Relaxed surfaces of Ca2In (P63/mmc)

Miller indices refer to the conventional cell with roughly a = 5.5 Å, c = 7.1 Å. A slab's termination, or an adsorbate's site, needn't be the most stable one. Unless it was free, the lattice is the bulk crystal's, which may come from another functional.

A (21-33) slab (32 Ca and 16 In atoms), relaxed in r2SCAN with the first 18 atoms held:
48
Lattice="9.0394 0 0 -1.702 14.5771 0 0 0 26.4467" pbc="T T F"
Ca 3.934 5.736 11.118
Ca 5.342 12.233 11.239
In 5.342 9.067 11.72
Ca 8.453 0.987 11.84
In 0.823 7.484 11.96
Ca 0.823 4.318 12.442
Ca 2.232 10.815 12.562
Ca 5.342 2.735 12.682
In 3.64 14.145 13.163
Ca 6.751 6.065 13.283
In -0.879 12.562 13.404
Ca -0.879 9.396 13.885
Ca 2.232 1.316 14.005
Ca 3.64 7.813 14.125
In 3.64 4.647 14.607
Ca 5.049 11.144 14.727
In 8.16 3.064 14.847
Ca 6.458 14.474 15.328
Ca 0.569 12.823 7.382
In 4.579 7.233 8.147
Ca 5.274 10.54 8.091
Ca 4.988 4.043 8.237
Ca 0.316 1.781 8.448
In 6.987 13.354 8.905
Ca 1.275 5.331 8.956
Ca 5.646 0.44 9.401
In 2.647 11.948 9.439
Ca 2.45 8.857 9.629
Ca 7.224 7.123 9.883
In 7.419 3.802 10.225
In 2.822 2.643 10.341
Ca -0.66 10.706 10.424
Ca 0.836 13.995 10.98
Ca 0.595 6.28 15.332
Ca 1.928 12.691 15.55
Ca 5.106 1.507 16.086
In 1.615 9.442 16.176
In 6.047 8.387 16.359
Ca 6.281 5.063 16.668
Ca 1.995 3.276 16.893
Ca -1.18 11.573 17.048
In 1.82 0.123 17.099
In 4.572 13.445 17.502
Ca 3.166 6.792 17.596
Ca 4.032 10.372 18.074
Ca -0.518 8.026 18.254
Ca 8.155 1.658 18.399
In -0.11 4.871 18.382

A (11-22) slab (20 Ca and 10 In atoms), relaxed in r2SCAN with the first 12 atoms held:
30
Lattice="9.0394 0 0 0 9.6078 0 0 0 24.8746" pbc="T T F"
Ca 2.232 0 10.795
Ca 6.751 4.804 10.795
In 8.16 1.601 11.89
In 3.64 3.203 11.89
Ca 3.64 6.405 11.89
Ca 8.16 8.006 11.89
Ca 5.049 0 12.985
Ca 0.53 4.804 12.985
Ca 1.938 1.601 14.08
Ca 6.458 3.203 14.08
In 6.458 6.405 14.08
In 1.938 8.006 14.08
Ca 7.678 6.238 7.673
Ca 3.159 8.174 7.673
In 2.73 1.699 7.967
In 7.25 3.105 7.967
Ca 8.524 0.142 8.539
Ca 4.005 4.662 8.539
In 1.09 6.63 9.681
In 5.609 7.782 9.681
Ca 5.394 1.421 9.791
Ca 0.874 3.383 9.791
Ca 7.896 0.25 15.322
Ca 3.376 4.554 15.322
In 4.745 1.484 16.039
In 0.225 3.32 16.039
Ca 9.006 6.416 16.154
Ca 4.486 7.996 16.154
Ca 2.105 1.433 17.637
Ca 6.625 3.371 17.637
